Relaxed surfaces of Nd6LaBiO12 (R-3)

Miller indices refer to the conventional cell with roughly a = 9.9 Å, c = 12.1 Å. A slab's termination, or an adsorbate's site, needn't be the most stable one. Unless it was free, the lattice is the bulk crystal's, which may come from another functional.

A (21-34) slab (5 Bi, 5 La, 30 Nd and 60 O atoms), relaxed in r2SCAN+rVV10:
100
Lattice="7.0156 0 0 0.1461 22.2538 0 0 0 25.7952" pbc="T T F"
Nd 5.068 9.916 7.872
O 6.834 11.46 8.017
O 4.677 17.597 8.004
O 6.221 20.152 8.183
O 1.412 5.906 8.325
Nd 0.692 13.512 8.382
La 6.92 18.026 8.446
Bi 3.376 6.552 8.457
O 3.11 8.895 8.495
O 6.847 2.232 8.6
O 2.895 13.899 8.607
Nd 3.967 19.832 8.599
O 3.788 4.39 8.805
O 4.196 22.152 8.774
O 0.671 15.791 8.901
Nd 3.116 16.256 8.914
Nd 6.451 0.037 9.022
Nd 1.57 3.616 9.116
O 6.143 8.593 9.167
O 2.141 18.424 9.151
O 4.666 10.962 9.844
Nd 5.154 3.187 10.077
Nd 0.364 6.996 10.174
O 6.448 13.407 10.253
La 6.984 10.857 10.422
O 0.056 4.535 10.503
O 2.892 6.886 10.531
Nd 3.999 13.052 10.456
O 1.299 21.539 10.501
O 2.791 2.331 10.748
O 4.255 15.538 10.702
Bi 3.349 0.168 10.836
Nd 3.148 9.413 10.757
O 6.799 17.978 10.834
O 4.032 19.871 10.868
O 5.603 0.973 10.976
O 2.131 11.706 11.051
Nd 6.62 15.607 11.103
O 0.957 8.917 11.394
Nd 1.703 19.296 11.384
O 4.62 4.106 12.268
O 6.196 6.723 12.265
Nd 0.168 0.309 12.54
Nd 5.275 18.813 12.535
Nd 3.844 6.33 12.599
O 4.263 8.732 12.621
O 1.214 14.892 12.616
O 6.683 11.21 12.823
La 6.869 4.562 12.898
O 3.916 13.362 12.853
Bi 3.435 15.689 12.898
O 2.953 18.016 12.942
O 0.186 20.169 12.972
O 2.46 0.393 13.174
Nd 2.88 2.795 13.196
O 5.655 16.487 13.179
Nd 6.556 8.816 13.255
Nd 1.594 12.565 13.26
O 0.527 2.402 13.53
O 2.103 5.019 13.527
O 5.767 0.208 14.402
Nd 5.167 12.083 14.411
Nd 0.25 15.771 14.692
O 4.738 19.673 14.744
O 1.121 8.152 14.819
O 2.837 11.508 14.927
O 3.932 6.794 15.048
Bi 3.374 8.957 14.959
O 7.086 13.401 14.961
Nd 3.722 21.966 15.038
O 2.614 15.841 15.093
O 3.831 2.239 15.264
O 6.667 4.59 15.293
O 5.57 9.84 15.294
Nd 2.871 18.327 15.339
La 6.901 20.521 15.373
O 0.422 17.971 15.543
Nd 6.359 2.129 15.621
Nd 1.569 5.938 15.719
O 2.204 20.417 15.951
O 0.581 0.532 16.628
O 4.728 12.955 16.644
Nd 5.153 5.509 16.679
Nd 0.272 9.087 16.774
Nd 3.753 15.122 16.882
O 6.198 15.588 16.894
O 2.935 4.735 16.991
O 2.674 9.227 17.021
O 6.892 6.893 17.195
Nd 2.902 11.547 17.196
O 3.975 17.479 17.188
O 3.613 0.23 17.301
Bi 3.347 2.573 17.338
La 6.965 13.352 17.349
Nd 6.178 17.867 17.414
O 5.312 3.219 17.47
O 0.648 11.227 17.612
O 2.193 13.781 17.791
O 7.051 19.918 17.778
Nd 1.801 21.463 17.923

A (0001) slab (6 Bi, 6 La, 36 Nd and 72 O atoms), relaxed in r2SCAN+rVV10:
120
Lattice="9.973 0 0 0 17.2737 0 0 0 27.6641" pbc="T T F"
La 9.972 0.003 7.577
O 8.271 0.232 8.879
O 1.072 1.34 8.863
O 0.639 15.689 8.876
O 8.911 4.162 9.12
O 1.856 5.56 9.12
O 9.18 7.388 9.112
O 3.943 12.911 9.114
O 6.83 14.3 9.117
O 4.17 16.109 9.128
O 5.691 6.931 9.311
O 3.141 8.879 9.328
O 6.091 10.098 9.324
Nd 5.859 0.428 9.383
Nd 2.453 3.369 9.378
Nd 6.637 4.909 9.415
Nd 0.897 9.063 9.42
Nd 7.385 11.906 9.392
Nd 1.686 13.473 9.364
O 3.874 1.494 10.148
O 4.369 4.449 10.141
O 8.86 10.208 10.146
O 1.702 11.293 10.121
O 9.382 13.216 10.127
O 6.718 2.508 10.169
Bi 9.962 5.781 10.244
Nd 3.578 6.806 10.24
Nd 4.085 10.753 10.246
Bi 5.008 14.353 10.246
Nd 9.026 2.215 10.306
Nd 7.278 8.331 10.25
Nd 8.536 15.341 10.312
Nd 2.38 16.99 10.307
O 2.362 14.701 11.036
O 1.078 3.268 11.056
O 7.586 5.892 11.13
O 1.306 7.711 11.115
O 6.042 12.32 11.1
O 6.546 16.506 11.057
La 4.998 2.876 11.834
La 9.959 11.53 11.804
O 9.03 1.827 12.634
O 3.822 6.942 12.626
O 7.036 8.466 12.633
O 4.12 10.496 12.616
O 8.851 15.555 12.624
O 2.048 17.165 12.618
Nd 0.956 3.414 13.328
Nd 2.473 14.734 13.322
Nd 6.545 16.396 13.34
Nd 7.474 6.12 13.37
Nd 1.552 7.743 13.356
O 0.641 9.923 13.419
Nd 5.93 12.045 13.353
O 5.626 1.271 13.501
O 3.28 3.103 13.461
O 6.056 4.216 13.484
O 8.268 11.786 13.472
O 1.058 12.89 13.459
Bi 0 0 13.832
Bi 4.987 8.637 13.832
O 8.915 4.383 14.205
O 1.705 5.488 14.192
O 9.332 7.351 14.245
O 3.917 13.058 14.18
O 6.693 14.171 14.203
O 4.347 16.003 14.163
Nd 3.428 0.878 14.324
Nd 7.5 2.54 14.343
Nd 4.043 5.229 14.311
Nd 8.421 9.53 14.308
Nd 2.499 11.153 14.295
Nd 9.017 13.86 14.336
O 7.925 0.109 15.046
O 1.122 1.719 15.04
O 5.853 6.778 15.048
O 2.937 8.807 15.031
O 6.151 10.332 15.038
O 0.943 15.447 15.03
La 4.975 14.398 15.83
La 0.014 5.743 15.86
O 8.667 9.562 16.549
O 2.387 11.382 16.534
O 3.427 0.768 16.608
O 7.611 2.572 16.628
O 3.931 4.954 16.564
O 8.895 14.006 16.608
Nd 7.593 0.284 17.358
Nd 1.437 1.933 17.352
Bi 4.965 2.921 17.418
Nd 5.889 6.521 17.418
Nd 2.695 8.942 17.414
Nd 6.395 10.468 17.424
Bi 0.011 11.492 17.42
Nd 0.947 15.059 17.358
O 0.591 4.058 17.537
O 8.271 5.981 17.543
O 1.113 7.065 17.518
O 5.604 12.825 17.523
O 3.255 14.766 17.496
O 6.099 15.78 17.516
Nd 9.076 8.21 18.245
Nd 3.336 12.364 18.249
Nd 8.287 3.801 18.3
Nd 2.588 5.368 18.272
O 3.882 7.176 18.34
O 6.832 8.394 18.336
Nd 7.52 13.905 18.286
Nd 4.114 16.846 18.281
O 4.282 10.343 18.353
O 5.803 1.165 18.536
O 3.143 2.974 18.547
O 8.117 11.713 18.544
O 1.062 13.111 18.544
O 6.03 4.363 18.55
O 0.793 9.886 18.552
O 9.334 1.584 18.788
O 8.901 15.934 18.801
O 1.702 17.042 18.785
La 0.001 17.271 20.087

A (12-32) slab (4 Bi, 4 La, 24 Nd and 48 O atoms), relaxed in r2SCAN+rVV10:
80
Lattice="9.8697 0 0 -0.1038 12.193 0 0 0 26.6661" pbc="T T F"
Nd 1.014 6.851 8.177
O 0.439 4.778 8.279
Nd 8.192 0.498 8.47
O 9.319 10.705 8.546
O 2.611 0.982 8.74
O 6.297 1.684 8.672
La 4.545 12.179 8.955
Nd 1.765 3.047 9.149
Bi 4.91 6.127 9.171
O 5.587 8.171 9.276
Nd 7.66 9.097 9.283
O 3.157 10.384 9.384
O 6.616 4.92 9.501
O 9.208 7.286 9.504
O 6.737 11.207 9.541
O 9.731 1.472 9.701
O 2.419 6.87 9.748
O 3.713 4.007 9.819
Nd 1.236 11.528 9.879
Nd 8.712 4.997 10.273
Nd 5.709 2.977 10.605
Nd 3.415 8.7 10.916
O 0.897 3.959 11.094
O 5.071 0.657 11.165
O 4.778 6.458 11.286
O 7.772 9.139 11.521
O 1.336 9.883 11.531
O 7.784 3.347 11.778
Nd 2.828 5.108 11.827
La 0.053 7.995 11.894
Nd 6.586 11.206 11.897
O 1.736 0.561 12.038
Bi 9.717 1.985 11.999
O 8.311 6.199 12.272
O 5.011 9.493 12.404
O 4.386 3.274 12.572
O 2.166 7.24 12.559
Nd 6.375 7.528 12.713
O 8.571 12.187 12.696
Nd 3.755 1.028 13.089
Nd 0.764 11.036 13.577
Nd 8.014 4.537 13.953
O 5.715 12.071 13.97
O 2.354 4.824 14.107
O 0.134 8.791 14.094
O 9.379 2.572 14.263
O 6.078 5.865 14.394
O 2.784 11.503 14.628
Bi 4.672 10.079 14.667
Nd 7.803 0.858 14.769
La 4.467 4.069 14.772
Nd 1.691 6.956 14.839
O 6.605 8.717 14.888
O 3.183 2.182 15.135
O 6.618 2.925 15.145
O 9.611 5.607 15.38
O 9.318 11.407 15.501
O 3.622 8.106 15.572
Nd 1.105 3.365 15.751
Nd 8.68 9.087 16.061
Nd 5.677 7.067 16.393
Nd 3.283 0.536 16.787
O 0.807 8.058 16.847
O 2.101 5.194 16.918
O 4.659 10.592 16.965
O 7.652 0.857 17.125
O 5.181 4.778 17.162
O 7.773 7.144 17.165
O 1.362 1.68 17.282
Nd 6.73 2.968 17.383
O 8.802 3.894 17.39
Bi 9.479 5.937 17.495
Nd 2.754 9.017 17.517
La 9.74 12.078 17.711
O 1.909 11.082 17.926
O 8.093 10.38 17.994
O 5.071 1.359 18.12
Nd 6.197 11.566 18.196
O 4.081 7.287 18.388
Nd 3.506 5.213 18.489

A (14-50) slab (6 Bi, 6 La, 36 Nd and 72 O atoms), relaxed in r2SCAN+rVV10 with the first 40 atoms held:
120
Lattice="12.0241 0 0 4.008 15.234 0 0 0 25.9092" pbc="T T F"
O 9.636 3.405 11.589
O 6.396 5.145 11.679
Nd 13.469 7.592 11.681
O 3.155 3.136 11.825
Nd 6.571 10.068 11.825
O 12.877 12.067 11.807
Nd 10.579 11.67 11.868
O 6.396 12.406 11.923
O 12.877 5.214 12.03
O 11.171 7.843 11.994
La 8.016 14.146 12.012
Bi 14.028 14.146 12.012
O 5.628 0.652 12.102
O 11.171 0.991 12.217
Nd 1.445 1.387 12.156
Nd 5.453 2.99 12.199
O 8.869 9.922 12.199
Nd 10.579 5.466 12.343
O 5.628 7.913 12.345
O 14.412 9.653 12.435
O 9.636 13.198 13.474
Nd 9.461 2.151 13.566
O 6.396 14.938 13.564
Nd 2.563 4.627 13.71
O 8.869 6.626 13.692
O 15.179 12.929 13.71
Nd 6.571 6.23 13.753
O 2.388 6.965 13.807
O 7.163 2.403 13.879
La 4.008 8.705 13.897
Bi 10.02 8.705 13.897
O 12.877 15.008 13.915
O 5.628 10.445 13.987
Nd 13.469 11.181 14.041
O 4.861 4.481 14.084
O 11.171 10.784 14.102
Nd 5.453 12.783 14.084
Nd 6.571 0.025 14.228
O 1.62 2.472 14.23
O 10.404 4.212 14.32
O 6.633 13.989 7.997
Nd 5.239 2.809 8.241
O 10.655 8.099 8.185
La 11.888 10.17 8.187
Nd 10.833 5.78 8.289
O 4.696 8.037 8.319
Nd 8.835 13.332 8.31
O 11.415 13.753 8.253
O 11.582 0.32 8.378
O 5.112 0.467 8.428
Nd 2.567 7.394 8.38
Bi 6.167 9.762 8.424
O 13.697 11.545 8.364
Nd 1.854 0.837 8.518
O 3.077 2.91 8.454
O 13.024 5.659 8.464
Nd 13.756 13.863 8.474
O 9.799 3.716 8.564
O 6.034 4.929 8.764
O 7.39 11.498 9.127
O 13.471 8.924 9.537
Nd 5.548 12.945 9.783
Nd 10.621 1.924 9.874
O 7.166 8.56 9.862
O 10.682 10.475 9.895
Nd 6.779 0.115 10.005
La 8.007 4.338 10.004
O 4.905 10.522 9.998
O 9.094 0.115 10.142
O 0.806 2.465 10.096
O 6.515 2.46 10.081
Bi 2.08 4.194 10.064
O 9.662 6.138 10.195
Nd 5.48 6.773 10.206
O 15.232 13.124 10.245
Nd 9.553 8.483 10.278
O 3.167 6.634 10.36
Nd 14.574 10.895 10.433
O 9.545 13.355 10.454
O 6.242 15.09 10.559
O 5.782 7.761 15.351
O 4.849 0.983 15.549
O 14.504 9.496 15.455
Nd 9.474 11.956 15.476
Nd 14.496 14.368 15.631
Nd 2.536 0.844 15.703
O 10.378 1.479 15.714
O 8.816 9.727 15.664
Bi 5.936 3.423 15.845
O 1.501 5.157 15.828
O 7.21 5.152 15.813
O 10.946 7.502 15.767
La 12.033 3.279 15.905
Nd 13.261 7.502 15.905
O 7.119 12.329 15.911
Nd 9.42 5.693 16.035
O 13.366 12.376 16.014
O 4.858 14.291 16.047
Nd 6.476 9.906 16.126
O 10.577 13.927 16.372
O 4.634 11.353 16.782
O 1.982 2.688 17.146
O 10.241 3.901 17.345
O 7.016 1.958 17.445
Nd 6.162 6.78 17.391
Nd 10.292 8.988 17.435
Nd 5.449 0.223 17.529
O 4.939 4.707 17.455
O 2.904 7.15 17.481
O 8.458 7.297 17.532
O 10.352 11.306 17.546
Bi 5.857 13.089 17.486
Nd 9.208 1.837 17.62
Nd 3.189 9.519 17.599
O 7.328 14.814 17.59
Nd 2.777 4.808 17.668
O 12.633 9.098 17.656
La 12.16 12.681 17.723
O 13.393 14.752 17.724
O 5.391 8.862 17.912

A (0001) slab (10 Bi, 10 La, 60 Nd and 120 O atoms), relaxed in r2SCAN+rVV10 with the first 78 atoms held:
200
Lattice="9.973 0 0 0 17.2737 0 0 0 35.6802" pbc="T T F"
O 8.902 4.384 14.216
O 1.725 5.517 14.216
O 9.319 7.373 14.216
O 3.915 13.021 14.216
O 6.712 14.154 14.216
O 4.332 16.009 14.216
Nd 3.475 0.913 14.391
Nd 7.445 2.553 14.391
Nd 4.04 5.171 14.391
Nd 8.461 9.55 14.391
Nd 2.458 11.189 14.391
Nd 9.027 13.808 14.391
O 7.893 0.192 14.983
O 1.206 1.705 14.983
O 5.861 6.74 14.983
O 2.907 8.828 14.983
O 6.192 10.342 14.983
O 0.874 15.377 14.983
La 0 5.758 15.836
La 4.987 14.395 15.836
O 3.781 1.173 16.689
O 7.066 2.687 16.689
O 4.112 4.776 16.689
O 8.767 9.81 16.689
O 2.08 11.324 16.689
O 9.099 13.413 16.689
Nd 7.515 0.326 17.281
Nd 1.512 1.966 17.281
Nd 5.933 6.345 17.281
Nd 2.528 8.963 17.281
Nd 6.498 10.603 17.281
Nd 0.946 14.982 17.281
O 0.654 4.143 17.456
O 8.248 5.999 17.456
O 1.071 7.132 17.456
O 5.641 12.78 17.456
O 3.261 14.636 17.456
O 6.058 15.769 17.456
Bi 4.987 2.879 17.84
Bi 0 11.516 17.84
O 9.319 1.615 18.224
O 3.915 7.263 18.224
O 6.712 8.396 18.224
O 4.332 10.251 18.224
O 8.902 15.9 18.224
O 1.725 17.033 18.224
Nd 8.461 3.792 18.399
Nd 2.458 5.431 18.399
Nd 9.027 8.05 18.399
Nd 3.475 12.429 18.399
Nd 7.445 14.068 18.399
Nd 4.04 16.687 18.399
O 5.861 0.982 18.991
O 2.907 3.071 18.991
O 6.192 4.584 18.991
O 0.874 9.619 18.991
O 7.893 11.707 18.991
O 1.206 13.221 18.991
La 0 0 19.844
La 4.987 8.637 19.844
O 8.767 4.052 20.697
O 2.08 5.566 20.697
O 9.099 7.655 20.697
O 3.781 12.689 20.697
O 7.066 14.203 20.697
O 4.112 16.292 20.697
Nd 5.933 0.587 21.289
Nd 2.528 3.205 21.289
Nd 6.498 4.845 21.289
Nd 0.946 9.224 21.289
Nd 7.515 11.842 21.289
Nd 1.512 13.481 21.289
O 8.248 0.241 21.464
O 1.071 1.374 21.464
O 5.641 7.022 21.464
O 3.261 8.878 21.464
O 6.058 10.011 21.464
O 0.654 15.659 21.464
La 9.967 0 7.596
O 8.269 0.233 8.898
O 1.063 1.341 8.88
O 0.637 15.69 8.9
O 8.921 4.165 9.115
O 1.857 5.57 9.105
O 9.183 7.391 9.091
O 3.937 12.914 9.113
O 6.831 14.296 9.123
O 4.166 16.109 9.137
O 5.697 6.937 9.303
O 3.152 8.878 9.317
O 6.091 10.1 9.326
Nd 5.857 0.431 9.388
Nd 2.446 3.371 9.362
Nd 6.64 4.913 9.39
Nd 0.906 9.065 9.383
Nd 7.389 11.907 9.394
Nd 1.681 13.477 9.374
O 3.866 1.5 10.134
O 4.371 4.454 10.099
O 8.871 10.204 10.125
O 1.702 11.286 10.1
O 9.381 13.21 10.148
O 6.719 2.517 10.162
Bi 9.965 5.787 10.227
Nd 3.585 6.804 10.228
Nd 7.287 8.338 10.241
Nd 4.08 10.756 10.246
Bi 5.004 14.355 10.245
Nd 9.024 2.221 10.319
Nd 8.534 15.338 10.333
Nd 2.38 16.993 10.327
O 2.37 14.694 11.049
O 1.088 3.286 11.057
O 7.591 5.9 11.103
O 1.31 7.734 11.094
O 6.03 12.31 11.092
O 6.536 16.501 11.06
La 4.986 2.893 11.815
La 9.971 11.503 11.803
O 9.052 1.84 12.645
O 3.838 6.931 12.63
O 7.031 8.489 12.636
O 4.093 10.486 12.63
O 8.836 15.565 12.637
O 2.057 17.15 12.637
Nd 0.957 3.416 13.327
Nd 7.474 6.116 13.336
Nd 1.553 7.749 13.33
Nd 5.932 12.046 13.338
Nd 2.473 14.735 13.332
Nd 6.542 16.394 13.34
O 5.625 1.279 13.455
O 3.284 3.114 13.463
O 6.041 4.221 13.461
O 0.645 9.932 13.459
O 8.275 11.761 13.454
O 1.059 12.876 13.457
Bi 0 0.007 13.804
Bi 4.985 8.63 13.756
Bi 0 5.751 21.877
Bi 4.988 14.401 21.924
O 3.932 1.537 22.219
O 6.689 2.644 22.217
O 4.348 4.479 22.225
O 8.914 10.155 22.223
O 1.698 11.27 22.226
O 9.328 13.1 22.221
Nd 3.431 6.638 22.34
Nd 7.5 8.297 22.348
Nd 4.041 10.986 22.342
Nd 2.499 16.916 22.344
Nd 9.016 2.342 22.353
Nd 8.42 15.283 22.35
O 0.921 3.918 23.035
O 7.916 5.882 23.043
O 1.137 7.467 23.043
O 2.942 14.543 23.044
O 5.88 12.546 23.051
O 6.135 16.101 23.05
La 4.987 2.865 23.865
La 0.002 11.528 23.878
O 8.885 2.472 24.623
O 3.437 6.531 24.621
O 7.603 8.337 24.631
O 3.943 10.722 24.588
O 8.663 15.298 24.586
O 2.382 17.132 24.577
Nd 1.439 7.694 25.347
Nd 0.949 3.537 25.362
Nd 7.593 6.038 25.353
Bi 4.969 8.676 25.435
Nd 5.893 12.276 25.434
Nd 2.686 14.693 25.439
O 3.254 3.241 25.519
O 6.107 4.258 25.546
O 0.592 9.821 25.532
Nd 6.388 16.228 25.452
Bi 0.008 17.245 25.453
O 5.602 1.304 25.582
O 8.271 11.746 25.58
O 1.102 12.827 25.555
Nd 3.333 0.845 26.29
Nd 7.527 2.387 26.319
Nd 4.116 5.327 26.292
Nd 8.292 9.555 26.306
Nd 2.584 11.124 26.286
Nd 9.067 13.966 26.297
O 3.882 12.932 26.354
O 6.821 14.153 26.364
O 4.276 16.095 26.377
O 5.807 6.923 26.544
O 8.116 0.188 26.575
O 1.052 1.593 26.565
O 3.142 8.735 26.557
O 6.036 10.118 26.567
O 0.79 15.64 26.589
O 8.91 4.417 26.8
O 1.704 5.525 26.783
O 9.336 7.342 26.78
La 0.006 5.758 28.084

A (21-34) slab (8 Bi, 8 La, 48 Nd and 96 O atoms), relaxed in r2SCAN+rVV10 with the first 56 atoms held:
160
Lattice="7.0156 0 0 0.1461 22.2538 0 0 0 32.4291" pbc="T T F"
O 2.62 0.323 12.941
Nd 2.931 2.773 13.106
O 6.741 11.242 13.056
O 5.649 16.534 13.16
Nd 6.525 8.858 13.326
O 0.582 2.365 13.447
Nd 1.659 12.573 13.494
O 2.105 4.968 13.553
Nd 5.137 12.148 14.512
O 4.692 19.753 14.454
O 6.069 0.102 14.559
Nd 0.271 15.863 14.681
O 1.147 8.187 14.846
O 7.072 13.479 14.95
Nd 3.865 21.948 14.901
O 4.031 2.144 15.065
O 3.862 6.7 15.131
Bi 3.362 9.032 15.109
O 2.861 11.363 15.086
La 6.943 20.159 15.109
O 2.693 15.919 15.152
O 6.667 4.585 15.268
Nd 3.004 18.369 15.317
O 5.576 9.877 15.372
Nd 6.452 2.201 15.537
Nd 1.586 5.916 15.706
O 0.655 17.962 15.659
O 2.178 20.564 15.764
Nd 5.064 5.49 16.723
O 4.619 13.095 16.665
O 6.142 15.698 16.77
Nd 0.198 9.205 16.892
O 1.074 1.529 17.057
Nd 3.792 15.291 17.112
O 6.998 6.821 17.161
O 3.789 0.043 17.343
Bi 3.289 2.374 17.32
O 2.788 4.706 17.298
La 6.869 13.501 17.32
O 4.104 17.741 17.277
O 2.62 9.262 17.364
Nd 2.931 11.711 17.528
O 6.741 20.181 17.479
O 5.503 3.219 17.583
Nd 6.525 17.797 17.748
O 0.582 11.304 17.87
Nd 1.659 21.512 17.917
O 2.105 13.907 17.975
O 4.546 6.438 18.877
Nd 5.137 21.087 18.935
O 6.069 9.041 18.982
Nd 0.125 2.548 19.104
Nd 3.719 8.633 19.323
O 1.147 17.125 19.269
O 6.925 0.164 19.373
O 4.031 11.083 19.488
O 4.656 17.535 7.894
Nd 4.995 9.94 8.035
O 6.236 20.099 8.139
O 6.806 11.428 8.157
La 6.904 17.956 8.32
O 1.427 5.976 8.385
Nd 0.646 13.505 8.358
Nd 3.966 19.81 8.424
O 6.865 2.255 8.593
Bi 3.385 6.649 8.57
O 4.235 22.122 8.583
O 2.998 8.996 8.656
O 2.843 13.841 8.65
O 3.813 4.476 8.833
Nd 6.433 0.037 8.945
O 0.669 15.76 8.881
Nd 3.114 16.225 8.894
O 2.126 18.391 9.011
Nd 1.584 3.674 9.089
O 5.955 8.46 9.219
O 4.658 10.962 10.049
Nd 5.172 3.209 10.051
Nd 0.332 7.026 10.215
O 6.417 13.428 10.26
O 1.281 21.535 10.412
O 0.07 4.561 10.504
O 2.874 6.939 10.65
La 6.979 10.992 10.579
Nd 3.936 13.072 10.552
Bi 3.326 0.167 10.673
O 2.827 2.358 10.663
O 4.245 15.55 10.708
O 6.759 17.932 10.694
O 3.961 19.864 10.684
O 5.603 0.93 10.946
Nd 3.092 9.442 10.921
Nd 6.63 15.598 11.113
O 2.126 11.724 11.235
Nd 1.664 19.269 11.219
O 0.867 8.978 11.424
O 4.637 4.129 12.238
O 6.164 6.755 12.329
Nd 5.186 18.791 12.294
Nd 0.214 0.271 12.479
O 1.248 14.92 12.64
Nd 3.836 6.332 12.696
O 7.114 20.118 12.724
La 6.882 4.572 12.884
O 4.144 8.774 12.883
O 3.915 13.359 12.946
O 2.886 18.009 12.861
Bi 3.42 15.714 12.962
O 2.506 2.632 19.546
La 6.784 6.835 19.545
Bi 3.376 17.946 19.467
O 2.881 20.301 19.483
O 3.911 15.651 19.569
Nd 2.814 5.074 19.733
O 6.698 13.542 19.705
O 5.549 18.74 19.789
Nd 6.436 11.135 19.95
O 0.487 4.651 20.101
Nd 1.611 14.869 20.135
O 2.014 7.277 20.191
O 5.784 2.428 21.005
Nd 5.132 14.391 21.21
O 4.67 21.936 21.194
Nd 0.167 18.062 21.316
Nd 3.558 1.964 21.508
O 1.047 10.476 21.483
O 2.836 13.796 21.745
O 7.053 15.728 21.735
O 2.551 18.11 21.721
La 6.687 0.414 21.85
O 3.776 4.467 21.779
O 3.823 9.048 21.766
Bi 3.324 11.239 21.757
O 6.58 6.845 21.926
Nd 2.861 20.588 21.877
O 5.515 12.125 22.017
Nd 6.319 4.38 22.214
O 0.379 20.232 22.169
O 1.992 0.444 22.38
Nd 1.479 8.197 22.379
O 0.695 2.946 23.21
Nd 5.067 7.732 23.34
O 4.67 15.269 23.418
Nd 0.217 11.369 23.484
Nd 3.683 17.435 23.535
O 6.128 17.9 23.548
O 2.837 6.93 23.596
O 3.653 2.411 23.773
O 6.801 9.151 23.836
O 2.562 11.538 23.846
O 3.954 19.819 23.779
Bi 3.265 4.758 23.859
O 5.223 5.43 24.044
Nd 2.83 13.85 24.005
La 6.908 15.704 24.109
Nd 6.15 20.155 24.071
O 0.561 13.561 24.29
O 7.006 22.232 24.273
Nd 1.656 1.466 24.394
O 2.141 16.124 24.535

A (12-32) slab (6 Bi, 6 La, 36 Nd and 72 O atoms), relaxed in r2SCAN+rVV10 with the first 42 atoms held:
120
Lattice="9.8697 0 0 -0.1038 12.193 0 0 0 32.4037" pbc="T T F"
Nd 3.792 0.978 13.108
Nd 0.727 11.087 13.558
Nd 8.146 4.556 13.923
O 5.722 12.087 13.993
O 0.166 8.835 14.121
O 9.542 2.533 14.211
O 2.61 4.967 14.291
O 6.183 5.835 14.388
O 2.746 11.486 14.657
Nd 7.771 0.912 14.782
La 4.727 3.993 14.767
Nd 1.683 7.073 14.753
Bi 4.675 10.089 14.767
O 6.605 8.692 14.877
O 3.271 2.15 15.147
O 6.844 3.018 15.244
O 9.782 5.453 15.324
O 9.184 11.344 15.414
O 3.629 8.091 15.542
Nd 1.309 3.43 15.612
Nd 8.624 9.092 15.977
Nd 5.662 7.008 16.426
Nd 3.211 0.477 16.792
O 0.787 8.009 16.862
O 5.101 4.756 16.989
O 4.503 10.647 17.08
O 7.545 0.889 17.16
O 1.249 1.757 17.257
O 7.68 7.408 17.526
Nd 6.618 2.995 17.621
Bi 9.61 6.011 17.636
La 9.558 12.107 17.636
O 1.67 4.614 17.746
Nd 2.732 9.026 17.651
O 8.102 10.265 18.016
O 1.806 11.133 18.113
O 4.847 1.374 18.193
O 4.25 7.265 18.283
O 8.564 4.013 18.411
Nd 6.14 11.544 18.481
Nd 3.689 5.013 18.846
Nd 0.727 2.929 19.295
Nd 1.018 6.874 8.161
O 0.46 4.795 8.302
Nd 8.209 0.497 8.462
O 9.329 10.702 8.552
O 6.316 1.692 8.672
O 2.655 1.018 8.763
La 4.57 12.183 8.952
Nd 1.787 3.072 9.184
Bi 4.896 6.132 9.191
O 5.559 8.197 9.342
Nd 7.637 9.104 9.286
O 3.168 10.402 9.384
O 6.628 4.939 9.537
O 9.22 7.31 9.503
O 9.77 1.49 9.635
O 6.752 11.213 9.554
O 2.49 6.92 9.662
O 3.737 4.055 9.847
Nd 1.256 11.553 9.866
Nd 8.731 5.013 10.276
Nd 5.731 2.975 10.605
Nd 3.426 8.719 10.915
O 0.934 3.99 11.145
O 5.086 0.635 11.166
O 4.76 6.458 11.314
O 7.746 9.146 11.528
O 1.334 9.919 11.533
O 7.795 3.362 11.788
Nd 2.883 5.083 11.899
La 0.024 8.048 11.855
Nd 6.572 11.198 11.921
O 1.743 0.578 12.042
Bi 9.718 1.968 11.985
O 8.34 6.24 12.256
O 4.384 3.207 12.545
O 2.104 7.216 12.487
O 4.973 9.5 12.475
O 8.65 0.031 12.671
Nd 6.359 7.518 12.729
O 5.739 3.876 19.733
Nd 7.926 8.582 19.674
O 0.136 0.7 19.859
O 9.313 6.6 19.928
O 2.312 8.884 19.916
O 5.945 9.86 20.148
Bi 4.672 1.939 20.419
O 2.777 3.329 20.362
Nd 7.713 4.902 20.483
La 4.391 8.052 20.549
Nd 1.533 11.017 20.505
O 6.594 0.545 20.616
O 3.082 6.181 20.87
O 6.539 6.954 20.876
O 9.525 9.642 21.089
O 9.303 3.272 21.237
O 3.482 12.11 21.258
Nd 0.99 7.381 21.489
Nd 8.659 0.932 21.799
Nd 5.555 11.087 22.128
Nd 3.16 4.547 22.538
O 0.678 12.045 22.556
O 1.926 9.18 22.741
O 4.619 2.417 22.769
O 7.533 4.887 22.85
O 5.065 8.789 22.901
O 7.657 11.161 22.867
O 1.248 5.698 23.02
Nd 6.649 6.996 23.118
O 8.727 7.903 23.062
Nd 2.733 0.835 23.22
Bi 9.389 9.967 23.213
La 9.715 3.917 23.452
O 1.864 2.889 23.641
O 8.074 2.215 23.732
Nd 6.181 3.41 23.942
O 4.957 5.398 23.852
O 3.955 11.304 24.102
Nd 3.398 9.226 24.243
